Relaxed crystal structures

Cd2As3I (C2/c), relaxed in PBE:
{"group": "C2/c", "cell": {"a": 8.591, "b": 9.767, "c": 8.154, "beta": 100.43}, "sites": [["Cd", "8f", 0.2425, 0.1447, 0.2877], ["As", "4e", 0, 0.7903, 0.25], ["As", "8f", 0.1235, 0.0474, 0.9687], ["I", "4e", 0, 0.3729, 0.25]]}

Cd3AsI3 (Cmc21), relaxed in PBE:
{"group": "Cmc2_1", "cell": {"a": 9.191, "b": 16.044, "c": 7.569}, "sites": [["Cd", "4a", 0, 0.0574, 0.01], ["Cd", "8b", 0.268, 0.3389, 0.9622], ["As", "4a", 0, 0.086, 0.3487], ["I", "4a", 0, 0.5857, 0.3576], ["I", "8b", 0.2489, 0.3366, 0.3539]]}

CdIBr (R-3), relaxed in PBE:
{"group": "R-3", "cell": {"a": 19.368, "c": 8.514}, "sites": [["Cd", "18f", 0.2398, 0.0962, 0.0735], ["I", "18f", 0.1857, 0.1327, -0.2042], ["Br", "18f", 0.3886, 0.1223, 0.0445]]}

HgCd2I6 (F222), relaxed in PBE:
{"group": "F222", "cell": {"a": 27.749, "b": 12.38, "c": 14.753}, "sites": [["Hg", "4a", 0, 0, 0], ["Hg", "4c", 0.25, 0.25, 0.25], ["Cd", "8g", 0, 0, 0.2557], ["Cd", "8j", 0.1148, 0.25, 0.25], ["I", "16k", 0.0591, 0.1245, 0.3719], ["I", "16k", -0.0576, 0.1165, 0.1286], ["I", "16k", 0.1818, 0.3741, 0.3529]]}

HgCd2I6 (Cc), relaxed in PBE:
{"group": "Cc", "cell": {"a": 18.835, "b": 11.502, "c": 12.405, "beta": 115.25}, "sites": [["Hg", "4a", 0, 0.155, 0], ["Cd", "4a", 0.1785, 0.3483, 0.0947], ["Cd", "4a", -0.1741, -0.0464, -0.0872], ["I", "4a", 0.3167, 0.2839, 0.0725], ["I", "4a", 0.1923, 0.5739, 0.1932], ["I", "4a", 0.0413, 0.333, -0.1251], ["I", "4a", 0.1361, 0.1767, 0.2225], ["I", "4a", -0.0276, -0.0745, -0.1002], ["I", "4a", -0.1517, 0.1863, -0.0001]]}

HgCd2I6 (F222), relaxed in PBE:
{"group": "F222", "cell": {"a": 22.062, "b": 9.347, "c": 28.811}, "sites": [["Cd", "8e", 0.0839, 0, 0], ["Cd", "8h", 0.25, 0.25, 0.0532], ["Hg", "8h", 0.25, 0.25, 0.1836], ["I", "8g", 0, 0, 0.0755], ["I", "16k", 0.1488, 0.2596, -0.0074], ["I", "8j", 0.1531, 0.25, 0.25], ["I", "16k", 0.2529, 0.4805, 0.1177]]}

Cd3PI3 (Cmc21), relaxed in PBE:
{"group": "Cmc2_1", "cell": {"a": 9.062, "b": 15.82, "c": 7.451}, "sites": [["Cd", "4a", 0, 0.0513, 0.014], ["Cd", "8b", 0.2718, 0.3396, 0.947], ["P", "4a", 0, 0.0852, 0.3424], ["I", "4a", 0, 0.5845, 0.3389], ["I", "8b", 0.2485, 0.3383, 0.344]]}

Cd2PdI6 (F222), relaxed in PBE:
{"group": "F222", "cell": {"a": 22.235, "b": 9.214, "c": 28.96}, "sites": [["Cd", "8e", 0.0832, 0, 0], ["Cd", "8h", 0.25, 0.25, 0.0492], ["Pd", "8h", 0.25, 0.25, 0.1828], ["I", "8g", 0, 0, 0.075], ["I", "16k", 0.1503, 0.2582, -0.0117], ["I", "8i", 0.25, 0.4407, 0.25], ["I", "16k", 0.2522, 0.4604, 0.1208]]}
